Relaxed surfaces of Ti3GaO (Cmcm)

Miller indices refer to the conventional cell with roughly a = 3.1 Å, b = 10.3 Å, c = 8.1 Å. A slab's termination, or an adsorbate's site, needn't be the most stable one. Unless it was free, the lattice is the bulk crystal's, which may come from another functional.

A (130) slab (10 Ga, 10 O and 30 Ti atoms), relaxed in LDA:
50
Lattice="6.8952 0 0 0 8.1119 0 0 0 24.9495" pbc="T T F"
Ga 1.908 6.084 7.299
O 4.826 0.038 7.826
O 4.826 4.018 7.826
Ti 6.789 4.417 7.804
Ti 4.497 6.084 7.82
Ti 6.789 7.751 7.804
Ga 0.87 2.028 8.1
Ti 2.87 0.337 8.218
Ti 2.87 3.719 8.218
Ti 5.151 2.028 8.329
Ga 6.727 6.084 9.725
Ti 2.452 6.084 9.884
Ti 4.767 4.374 9.953
Ti 4.767 7.794 9.953
O 2.749 0.02 10.192
O 2.749 4.036 10.192
Ti 0.741 0.388 10.367
Ti 0.741 3.667 10.367
Ti 3.107 2.028 10.463
Ga 5.671 2.028 10.815
Ga 4.734 6.084 11.934
Ti 2.751 4.381 12.197
Ti 0.454 6.084 12.236
Ti 2.751 7.787 12.197
O 0.752 0 12.475
O 0.752 4.056 12.475
Ti 1.05 2.028 12.713
Ti 5.648 0.325 12.753
Ti 5.648 3.731 12.753
Ga 3.664 2.028 13.015
Ga 2.728 6.084 14.135
Ti 5.292 6.084 14.487
Ti 0.762 4.444 14.583
Ti 0.762 7.723 14.583
O 5.65 4.076 14.758
O 5.65 8.092 14.758
Ti 3.632 0.318 14.996
Ti 3.632 3.738 14.996
Ti 5.947 2.028 15.065
Ga 1.672 2.028 15.224
Ti 3.248 6.084 16.621
Ti 5.529 4.393 16.732
Ti 5.529 7.775 16.732
Ga 0.634 6.084 16.85
Ti 1.61 0.361 17.145
Ti 3.902 2.028 17.13
Ti 1.61 3.695 17.145
O 3.572 4.094 17.124
O 3.572 8.074 17.124
Ga 6.491 2.028 17.65

A (132) slab (12 Ga, 12 O and 36 Ti atoms), relaxed in LDA:
60
Lattice="6.8952 0 0 -2.7996 9.3103 0 0 0 26.1466" pbc="T T F"
Ga 3.032 1.56 7.469
Ti 0.45 1.633 7.666
Ti 3.896 8.054 7.839
O 0.016 3.571 7.987
Ti 2.009 3.902 8.173
O 2.031 8.214 8.179
Ti 4.932 3.152 8.263
Ga 4.056 5.573 8.457
Ti 0.074 8.406 8.542
Ti -0.291 5.339 8.935
Ti 5.151 0.54 9.264
Ti 2.033 6.843 9.625
Ga 0.852 0.293 9.687
Ti -0.07 2.822 10.043
Ti 2.791 1.988 10.087
O 4.803 2.412 10.121
O 0.011 7.042 10.066
Ti -2.008 7.169 10.415
Ga 1.898 4.446 10.642
Ti 4.501 4.346 10.801
Ti 0.332 8.689 11.289
Ga 2.932 8.57 11.534
Ti -0.05 5.812 11.723
O 2.794 1.287 12.043
Ti 4.803 1.709 12.02
O 4.843 5.949 12.076
Ti 0.787 0.891 12.199
Ti 2.844 6.125 12.473
Ga -0.121 3.321 12.605
Ti 2.493 3.189 12.839
Ti -1.741 7.582 13.307
Ga 0.873 7.45 13.541
Ti 4.803 4.647 13.674
Ti 2.764 0.57 13.948
O 0.757 0.174 14.103
O 2.804 4.823 14.071
Ti 2.844 9.062 14.127
Ti 0.802 4.959 14.423
Ga 4.715 2.201 14.613
Ti 0.42 2.082 14.858
Ti 3.146 6.425 15.346
Ga -1.147 6.325 15.505
Ti 2.76 3.603 15.732
O 2.844 8.359 16.026
O 0.741 3.73 16.081
Ti 0.822 7.949 16.104
Ti -2.039 8.783 16.06
Ga 2.699 1.168 16.46
Ti 5.614 3.928 16.522
Ti 5.296 0.921 16.883
Ti 1.043 5.432 17.212
Ti 0.678 2.365 17.605
Ga 3.591 5.198 17.69
Ti 2.715 7.62 17.884
O 5.616 2.557 17.968
Ti -1.257 6.87 17.973
O 0.736 7.201 18.16
Ti 3.751 2.717 18.307
Ti 0.301 9.139 18.48
Ga -2.281 9.212 18.678

A (001) slab (4 Ga, 4 O and 12 Ti atoms), relaxed in LDA with the first 7 atoms held:
20
Lattice="3.0681 0 0 1.5341 5.1346 0 0 0 29.2197" pbc="T T F"
Ti 1.534 1.32 13.11
O 0 0 13.434
Ti 3.068 3.815 13.758
Ti 3.068 0.427 15.462
Ga 1.534 2.544 15.462
Ti 3.068 3.815 17.166
O 0 0 17.49
Ga 1.534 2.629 7.178
Ti 3.068 0.507 7.45
Ti 3.069 3.772 9.028
O 1.534 5.115 9.399
Ti 1.534 1.321 9.685
Ga 3.068 2.589 11.403
Ti 1.534 4.706 11.403
Ti 1.534 1.32 17.805
Ga 3.068 2.581 19.502
Ti 1.534 4.752 19.551
Ti 1.534 1.34 21.232
O 3.068 0.026 21.675
Ti 3.068 3.834 21.745

A (023) slab (20 Ga, 20 O and 60 Ti atoms), relaxed in LDA:
100
Lattice="6.1362 0 0 1.5341 17.4091 0 0 0 26.6624" pbc="T T F"
O 1.534 15.626 7.578
Ga 3.207 12.474 7.934
Ga 5.998 12.474 7.934
Ti 1.513 3.855 8.229
Ti 4.622 3.886 8.25
Ti 3.022 16.513 8.273
Ti 6.181 16.512 8.274
Ti 1.535 7.844 8.523
Ti 4.602 7.81 8.525
O 3.064 9.158 8.493
O 6.14 9.158 8.493
Ti 3.067 1.564 8.835
Ti 1.534 10.523 8.817
Ti 6.137 1.523 8.861
Ti 4.602 10.442 8.859
Ti 1.534 14.182 8.921
Ga 3.048 5.79 8.993
Ga 6.157 5.8 9
Ti 4.602 14.353 9.084
O 1.524 2.558 9.733
O 4.612 2.557 9.727
Ga 1.534 16.828 10.405
Ga 4.602 16.814 10.357
Ti 3.068 3.625 10.579
Ti 6.136 3.638 10.604
Ti 3.065 8.587 10.553
Ti 6.14 8.588 10.551
Ti 3.072 12.313 10.631
Ti 6.133 12.314 10.631
O 1.534 13.635 10.967
O 4.602 13.641 11.012
Ti 1.534 6.182 11.13
Ti 4.602 6.184 11.113
Ti 1.543 1.307 11.334
Ti 4.593 1.309 11.334
Ti 3.055 14.938 11.35
Ti 6.15 14.938 11.35
Ga 1.533 10.425 11.543
Ga 4.603 10.42 11.557
O 3.069 7.194 12.057
O 6.135 7.199 12.054
Ga 1.544 4.003 12.681
Ga 4.593 4.004 12.68
Ti 1.535 8.203 13.021
Ti 4.601 8.197 13.02
Ti 1.534 13.048 12.979
Ti 4.602 13.06 12.991
Ti 1.534 16.844 13.032
Ti 4.602 16.841 13.038
O 1.534 0.763 13.331
O 4.602 0.763 13.331
Ti 3.068 2.092 13.63
Ti 6.136 2.095 13.624
Ti 3.067 10.732 13.641
Ti 6.137 10.739 13.643
Ti 3.068 5.888 13.684
Ti 6.136 5.876 13.672
Ga 3.059 14.933 13.982
Ga 6.146 14.931 13.982
O 1.533 11.742 14.605
O 4.603 11.737 14.608
Ga 3.069 8.511 15.12
Ga 6.135 8.516 15.105
Ti 1.525 0.22 15.329
Ti 4.612 0.218 15.328
Ti 1.548 3.998 15.313
Ti 4.589 3.998 15.313
Ti 3.068 12.754 15.533
Ti 6.136 12.752 15.55
O 3.068 5.3 15.695
O 6.136 5.295 15.65
Ti 1.531 6.623 16.032
Ti 4.606 6.622 16.031
Ti 1.537 10.349 16.109
Ti 4.599 10.348 16.111
Ti 1.534 15.311 16.083
Ti 4.603 15.298 16.059
Ga 3.069 2.108 16.257
Ga 6.136 2.122 16.305
O 3.078 16.378 16.929
O 6.127 16.378 16.935
Ti 6.136 4.582 17.578
Ti 3.068 4.754 17.741
Ga 1.554 13.146 17.669
Ga 4.581 13.136 17.663
Ti 3.067 0.004 17.802
Ti 3.068 8.412 17.846
Ti 6.136 8.494 17.803
Ti 1.535 17.372 17.828
Ti 3.067 11.091 18.139
Ti 6.137 11.126 18.138
O 1.538 9.777 18.169
O 4.598 9.778 18.17
Ti 1.58 2.423 18.389
Ti 4.557 2.423 18.388
Ti 6.116 15.049 18.413
Ti 3.089 15.081 18.433
Ga 1.396 6.462 18.729
Ga 4.741 6.462 18.729
O 3.068 3.31 19.084

A (131) slab (10 Ga, 10 O and 30 Ti atoms), relaxed in LDA with the first 20 atoms held:
50
Lattice="6.8952 0 0 2.0478 8.4275 0 0 0 25.2109" pbc="T T F"
Ti 7.965 7.825 10.713
Ti 0.711 1.809 10.824
O 5.599 1.427 10.988
Ga 2.681 3.529 11.003
Ga 3.67 7.751 10.973
Ti 3.593 1.044 11.152
Ti 5.281 3.456 11.263
Ti 7.606 5.09 11.748
O 5.599 5.331 12.088
Ti 3.593 5.571 12.427
Ti 5.917 7.205 12.912
Ti 5.558 1.19 13.023
O 3.551 0.807 13.187
Ga 7.529 2.91 13.203
Ga 8.517 7.132 13.172
Ti 1.545 0.424 13.351
Ti 3.233 2.836 13.463
Ti 5.558 4.47 13.947
O 3.551 4.711 14.287
Ti 1.545 4.952 14.626
Ti 4.648 6.337 7.61
O 2.81 6.81 7.736
Ti 7.783 6.882 8.182
Ga 3.694 0.058 8.451
Ti 1.085 0.098 8.672
O 0.759 2.094 8.673
Ti 2.733 2.458 8.731
Ga 4.791 4.07 8.719
Ti 5.705 1.617 8.997
Ti 7.337 4.04 9.162
Ti 2.794 5.657 9.49
O 7.638 5.942 9.91
Ti 5.61 6.234 10.137
Ti 3.865 6.574 15.119
Ti 3.538 0.595 15.275
Ga 5.496 2.328 15.329
Ga 6.481 6.507 15.343
O 1.532 0.212 15.358
Ti 8.46 8.243 15.534
Ti 1.204 2.278 15.822
Ti 3.512 3.809 16.16
O 1.525 4.141 16.555
Ti 6.427 4.347 16.761
Ti 1.845 6.025 17.146
Ti 3.498 8.28 17.317
Ti 5.918 1.496 17.61
Ga 4.439 5.836 17.649
Ti 6.408 7.626 17.606
Ga 3.319 1.618 17.718
O 8.415 7.96 17.709

A (113) slab (12 Ga, 12 O and 36 Ti atoms), relaxed in LDA with the first 22 atoms held:
60
Lattice="5.3588 0 0 2.6349 11.9825 0 0 0 26.226" pbc="T T F"
Ti 7.525 11.102 10.916
O 6.237 7.655 11.33
Ti 4.949 4.209 11.745
Ti 0.825 1.605 11.824
O 4.481 0.582 12.325
Ga 2.483 3.573 12.33
Ti 1.704 6.076 12.343
Ti 4.533 7.071 12.308
Ga 3.755 9.574 12.321
Ti 5.412 11.542 12.826
Ti 6.647 8.938 12.906
O 5.359 5.492 13.32
Ti 4.071 2.045 13.735
Ti 2.582 11.424 13.815
Ga 1.604 1.409 14.32
Ti 6.184 3.912 14.333
Ti 3.655 4.907 14.298
Ga 2.876 7.41 14.311
O 6.237 10.401 14.315
Ti 4.533 9.378 14.816
Ti 5.768 6.774 14.896
O 4.481 3.328 15.31
O 7.947 11.876 7.569
Ti 2.386 5.9 8.032
Ti 6.702 8.446 7.968
Ga 4.105 7.903 8.12
Ga 2.886 1.999 8.256
Ti 3.482 10.453 8.387
Ti 6.318 11.421 8.429
O 6.177 4.925 8.498
Ti 0.436 1.257 8.856
Ti 4.548 3.936 8.916
O 7.141 9.82 9.381
Ti 5.72 6.486 9.692
Ti 1.739 3.759 9.82
O 5.379 2.734 10.303
Ti 5.388 9.248 10.298
Ga 4.615 11.764 10.337
Ga 3.356 5.73 10.374
Ti 2.608 8.222 10.366
Ti 3.678 1.712 10.798
Ti 5.826 11.869 15.724
Ti 7.069 9.264 15.803
Ti 2.739 2.782 16.275
Ga 2.012 5.278 16.276
O 5.364 8.258 16.33
Ga 3.351 11.207 16.28
Ti 5.348 1.756 16.357
Ti 3.627 7.272 16.849
Ti 4.985 4.528 16.942
O 3.58 1.176 17.247
Ti 6.183 7.072 17.744
Ti 5.005 9.792 17.681
Ti 1.848 0.604 18.147
O 4.544 6.088 18.162
Ti 7.085 11.629 18.231
Ga 2.479 9.113 18.399
Ga 1.214 3.101 18.513
Ti 2.99 5.085 18.619
Ti 3.992 2.494 18.709

A (112) slab (10 Ga, 10 O and 30 Ti atoms), relaxed in LDA with the first 16 atoms held:
50
Lattice="5.3588 0 0 1.7566 10.0185 0 0 0 26.6013" pbc="T T F"
Ti 0.825 2.462 11.416
Ga 2.483 4.491 11.521
O 4.481 1.559 12.111
O 5.359 6.568 12.111
Ga 2.876 8.645 12.7
Ti 2.777 0.656 12.805
Ti 4.071 3.273 13.202
Ti 3.655 6.19 13.185
Ti 6.184 5.221 13.416
Ti 5.768 8.138 13.4
Ti 5.306 0.737 13.797
Ga 1.604 2.766 13.901
O 4.481 4.843 14.491
O 5.359 9.852 14.491
Ga 1.998 6.92 15.08
Ti 3.655 8.949 15.185
O 7.063 9.964 7.562
Ga 2.837 2.075 7.9
Ti 4.489 4.04 8.134
Ti 5.443 9.637 8.484
Ti 0.376 1.538 8.576
Ti 5.859 6.659 8.599
Ti 2.611 8.752 8.658
Ga 3.292 6.249 8.906
Ti 1.706 4.135 9.108
O 5.35 3.265 9.74
O 6.263 8.293 9.76
Ga 1.992 0.384 10.308
Ti 3.642 2.391 10.433
Ti 4.908 5.053 10.745
Ti 4.52 7.915 10.78
Ti 1.733 6.934 11.029
Ti 6.664 9.866 11.014
Ti 3.197 1.547 15.595
Ti 2.758 4.479 15.566
Ti 5.326 3.519 15.819
Ti 4.881 6.413 15.802
Ti 6.204 9.039 16.146
Ga 0.714 1.028 16.251
O 3.596 3.135 16.854
O 4.49 8.171 16.861
Ga 1.125 5.185 17.566
Ti 2.789 7.246 17.659
Ti 1.865 2.738 17.829
Ti 4.143 9.932 17.878
Ti 4.464 1.817 18.096
Ti 3.973 4.721 18.148
Ti 5.343 7.374 18.459
Ga 1.667 9.423 18.702
O 3.843 6.366 19.049

A (041) slab (20 Ga, 20 O and 60 Ti atoms), relaxed in LDA:
100
Lattice="6.1362 0 0 1.5341 17.0169 0 0 0 26.9382" pbc="T T F"
O 1.534 16.763 7.559
Ti 1.553 4.076 7.667
Ti 4.583 4.077 7.666
Ga 1.543 6.755 7.86
Ga 4.593 6.754 7.861
Ti 1.463 0.579 8.433
Ti 4.673 0.578 8.433
Ti 1.536 15.081 8.5
O 1.535 13.125 8.583
O 4.602 13.129 8.591
Ti 3.069 8.697 8.729
Ti 6.136 8.691 8.73
Ti 4.6 15.07 8.676
Ti 1.533 11.22 8.918
Ti 4.603 11.219 8.917
Ga 3.069 2.586 9.119
Ga 6.135 2.638 9.137
Ti 3.068 5.304 9.528
Ti 6.136 5.317 9.525
O 1.534 9.377 9.856
O 4.603 9.38 9.854
Ti 3.067 13.185 9.977
Ti 6.138 13.185 9.977
Ga 3.013 15.845 10.447
Ga 6.191 15.845 10.446
Ti 1.535 7.514 10.806
Ti 4.601 7.517 10.809
Ti 3.068 0.787 11.011
Ti 6.136 0.849 11.037
O 1.533 5.463 10.96
O 4.603 5.464 10.96
Ti 3.068 10.012 11.04
Ti 6.136 10.011 11.04
Ti 1.54 3.39 11.14
Ti 4.596 3.391 11.142
Ga 1.533 12.003 11.721
Ga 4.603 12.012 11.721
Ti 1.534 14.588 12.129
Ti 4.602 14.63 12.089
O 1.546 1.573 12.173
O 4.59 1.573 12.173
Ti 3.067 5.507 12.351
Ti 6.137 5.511 12.351
Ga 3.067 8.093 12.861
Ga 6.138 8.094 12.86
Ti 3.07 16.774 13.202
Ti 6.134 16.774 13.203
Ti 3.068 2.286 13.339
Ti 6.136 2.281 13.333
O 3.08 14.699 13.469
O 6.125 14.699 13.469
Ti 1.534 10.101 13.605
Ti 4.602 10.095 13.6
Ti 3.071 12.624 13.735
Ti 6.134 12.625 13.736
Ga 1.533 4.287 14.078
Ga 4.604 4.288 14.077
Ti 1.534 6.871 14.587
Ti 4.603 6.875 14.587
O 3.08 10.809 14.765
O 6.124 10.808 14.765
Ti 1.534 14.811 14.809
Ti 4.602 14.768 14.849
Ga 3.067 0.37 15.218
Ga 6.137 0.379 15.217
Ti 3.074 8.991 15.797
Ti 6.13 8.992 15.798
Ti 1.534 2.371 15.899
Ti 4.602 2.37 15.898
Ti 1.534 11.533 15.901
Ti 4.602 11.595 15.927
O 3.068 6.917 15.978
O 6.137 6.919 15.978
Ti 3.069 4.865 16.129
Ti 6.135 4.868 16.132
Ga 3.013 13.554 16.493
Ga 6.191 13.553 16.491
Ti 3.066 16.213 16.962
Ti 6.138 16.213 16.961
O 3.068 3.001 17.084
O 6.136 3.005 17.082
Ti 1.534 7.065 17.413
Ti 4.602 7.078 17.411
Ga 1.535 9.744 17.801
Ga 4.602 9.796 17.819
Ti 3.067 1.162 18.021
Ti 6.137 1.162 18.02
Ti 1.534 3.691 18.208
Ti 4.602 3.684 18.209
Ti 4.604 14.329 18.262
O 4.602 16.27 18.348
Ti 1.532 14.318 18.438
O 1.533 16.273 18.355
Ti 2.998 11.804 18.505
Ti 6.207 11.803 18.505
Ga 3.077 5.628 19.077
Ga 6.127 5.627 19.078
Ti 3.088 8.305 19.272
Ti 6.117 8.306 19.271
O 1.534 12.636 19.379

A (011) slab (8 Ga, 8 O and 24 Ti atoms), relaxed in LDA:
40
Lattice="3.0681 0 0 0 13.0866 0 0 0 26.9011" pbc="T T F"
Ti 0 12.024 7.479
Ti 1.534 9.767 7.611
Ti 0 2.739 8.43
Ga 1.534 0.683 8.565
O 1.534 4.039 8.63
Ga 1.534 7.357 8.623
O 0 10.47 8.724
Ti 0 5.276 9.202
Ti 1.534 11.382 9.775
Ti 0 8.962 10.053
Ti 1.534 3.145 10.564
Ti 0 0.688 10.715
Ti 1.534 6.798 11.264
O 1.534 1.524 11.808
Ga 0 4.779 11.861
O 0 8.028 11.89
Ga 0 11.348 11.888
Ti 1.534 9.286 12.433
Ti 0 2.338 12.933
Ti 1.534 13.035 13.173
Ti 0 7.111 13.728
Ti 1.534 4.721 13.968
Ti 0 10.86 14.469
Ga 1.534 2.28 15.04
Ga 1.534 8.798 15.013
O 1.534 12.117 15.011
O 0 5.535 15.093
Ti 0 0.262 15.637
Ti 1.534 6.371 16.187
Ti 0 3.914 16.337
Ti 1.534 11.184 16.848
Ti 0 8.764 17.126
Ti 1.534 1.783 17.699
O 1.534 9.676 18.177
O 0 3.02 18.271
Ga 0 6.376 18.336
Ga 0 12.789 18.278
Ti 1.534 4.321 18.472
Ti 0 10.378 19.291
Ti 1.534 8.122 19.422

A (023) slab (10 Ga, 10 O and 30 Ti atoms), relaxed in LDA with the first 16 atoms held:
50
Lattice="3.0681 0 0 1.5341 17.4091 0 0 0 26.0533" pbc="T T F"
O 1.534 13.629 10.939
Ti 1.534 6.18 11.233
Ti 1.534 1.33 11.338
Ti 3.068 14.948 11.267
Ga 1.534 10.392 11.526
O 3.068 7.196 12.135
Ga 1.534 4.001 12.744
Ti 1.534 13.063 12.932
Ti 1.534 8.213 13.037
Ti 1.534 16.854 13.003
O 1.534 0.763 13.331
Ti 3.068 10.723 13.626
Ti 3.068 2.082 13.66
Ti 3.068 5.873 13.73
Ga 3.068 14.935 13.918
O 1.534 11.739 14.527
O 1.534 15.654 7.561
Ga 3.068 12.392 7.925
Ti 3.068 16.454 8.24
Ti 1.534 3.947 8.287
Ti 1.534 7.794 8.527
O 3.068 9.115 8.496
Ti 1.534 10.434 8.845
Ti 3.068 1.633 8.859
Ti 1.534 14.193 8.936
Ga 3.068 5.825 9.116
O 1.534 2.602 9.761
Ga 1.534 16.871 10.37
Ti 3.068 3.648 10.641
Ti 3.068 8.539 10.561
Ti 3.068 12.283 10.621
Ga 3.068 8.498 15.138
Ti 1.534 0.24 15.329
Ti 1.534 3.976 15.333
Ti 3.068 12.76 15.47
O 3.068 5.269 15.709
Ti 1.534 15.321 16.02
Ti 1.534 6.602 16.06
Ti 1.534 10.365 16.084
Ga 3.068 2.119 16.333
O 3.068 16.382 16.916
Ga 1.534 13.131 17.594
Ti 3.068 4.601 17.659
Ti 3.068 8.434 17.845
Ti 1.534 17.379 17.828
Ti 3.068 11.101 18.106
O 1.534 9.765 18.151
Ti 1.534 2.457 18.413
Ti 3.068 15.05 18.385
Ga 1.534 6.398 18.762

A (133) slab (12 Ga, 12 O and 36 Ti atoms), relaxed in LDA with the first 25 atoms held:
60
Lattice="6.8952 0 0 -0.7518 10.6198 0 0 0 25.6077" pbc="T T F"
Ti 2.366 9.036 10.84
Ga 4.966 8.861 11.047
Ga 1.929 3.531 11.071
O 0 6.196 11.059
Ti 4.529 3.357 11.277
Ti 4.889 6.275 11.468
O 2.8 0.149 11.931
Ti 4.806 0.565 11.941
Ti 0.041 10.353 11.922
Ti -0.041 4.643 12.395
Ti 0.318 7.561 12.585
Ga -0.118 2.056 12.816
O 4.847 4.722 12.804
Ga 2.918 7.387 12.792
Ti 2.481 1.882 13.022
Ti 2.841 4.8 13.213
Ti 4.889 8.878 13.667
O 0 9.294 13.676
Ti 2.007 9.71 13.686
Ti 4.806 3.168 14.14
Ti 5.166 6.087 14.331
O 2.8 3.247 14.549
Ga 0.87 5.912 14.537
Ga 4.729 0.582 14.561
Ti 0.434 0.408 14.767
Ga 3.156 1.281 7.404
Ti 0.59 1.381 7.665
Ti 2.047 9.461 8.21
O 0.064 3.181 8.355
Ti 2.067 3.453 8.546
Ti 4.983 2.689 8.552
Ti 3.995 7.583 9.029
Ti 4.321 10.477 9.067
Ga 4.083 5.016 9.235
O 2.039 7.723 9.247
Ga -0.037 10.22 9.379
Ti -0.254 4.731 9.604
Ti 0.069 7.693 9.776
Ti 2.77 1.169 10.08
O 4.803 1.583 10.199
Ti -0.06 2.03 10.202
Ti 2.036 6.113 10.519
Ti 0.759 3.331 15.084
Ti 2.855 7.396 15.4
O 4.869 7.866 15.415
Ti -0.006 8.265 15.538
Ti 2.725 1.727 15.808
Ti 3.058 4.699 16.006
Ga 2.027 9.82 16.214
O 0.779 1.727 16.347
Ga 5.603 4.409 16.38
Ti 5.717 1.819 16.63
Ti 4.538 9.596 16.615
Ti 0.733 5.969 17.051
Ti 4.715 6.76 17.056
O 2.74 6.248 17.25
Ti -0.014 10.604 17.443
O 5.821 0.391 17.855
Ti 2.229 8.05 17.925
Ga -0.31 8.096 18.203

A (151) slab (14 Ga, 14 O and 42 Ti atoms), relaxed in LDA with the first 26 atoms held:
70
Lattice="8.6727 0 0 -2.7135 8.8224 0 0 0 26.3211" pbc="T T F"
Ti 2.469 3.992 10.995
Ti 7.89 0.207 11.354
Ga 0.269 2.603 11.506
Ga 4.605 2.576 11.545
O 5.417 7.001 11.525
Ti 5.656 4.973 11.697
Ti 2.405 1.187 12.056
Ti -1.359 7.336 12.29
Ti 5.148 0.177 12.431
O 0.537 8.168 12.36
Ti 1.383 6.326 12.665
Ti 6.805 2.54 13.024
O 7.045 0.512 13.196
Ga -0.817 4.937 13.176
Ga 3.52 4.91 13.215
Ti 4.571 7.306 13.367
Ti 1.32 3.521 13.726
Ti 0.269 0.847 13.961
O 2.166 1.679 14.031
Ti 4.062 2.511 14.101
Ti 0.298 8.66 14.336
Ti 5.72 4.874 14.694
Ga -1.902 7.271 14.846
O 5.959 2.846 14.866
Ga 2.434 7.243 14.885
Ti 6.199 0.818 15.037
O 4.218 1.135 7.444
Ti 5.802 2.095 7.649
Ti 2.002 8.191 7.835
O 7.742 2.383 8.117
Ga 4.132 6.646 8.094
Ti -1.218 4.398 8.194
Ga -0.297 6.824 8.156
Ti 7.696 0.361 8.463
Ti 1.821 5.353 8.754
O 2.647 3.519 8.908
Ti 0.807 2.703 9.05
Ti 4.549 4.258 9.124
Ti 3.531 1.707 9.238
Ga 1.409 0.218 9.58
Ti 6.267 6.685 9.703
O 6.464 4.682 9.887
Ga 5.677 0.307 9.965
Ti 6.739 2.671 10.048
Ti 0.808 7.704 10.377
Ti -0.276 5.008 10.631
O 1.618 5.843 10.7
Ti 3.521 6.691 10.719
Ti 0.234 5.833 15.393
Ti -0.813 3.14 15.668
O 1.098 4.005 15.698
Ti 2.997 4.847 15.769
Ti 1.929 2.169 16.005
Ti 4.628 7.181 16.332
Ga 8.45 0.706 16.458
O 4.943 5.182 16.517
Ti 5.131 3.171 16.688
Ga 3.993 0.821 16.878
Ti -0.803 8.096 17.054
Ti 6.863 5.591 17.291
Ti 1.931 7.141 17.345
O 0.096 6.32 17.469
Ti 0.896 4.461 17.654
Ti 6.373 0.679 17.926
Ti 3.994 5.51 18.222
Ga 3.052 3.074 18.264
Ga 7.304 3.18 18.288
O 3.679 7.496 18.267
Ti 0.802 1.644 18.537
Ti 5.681 7.916 18.606
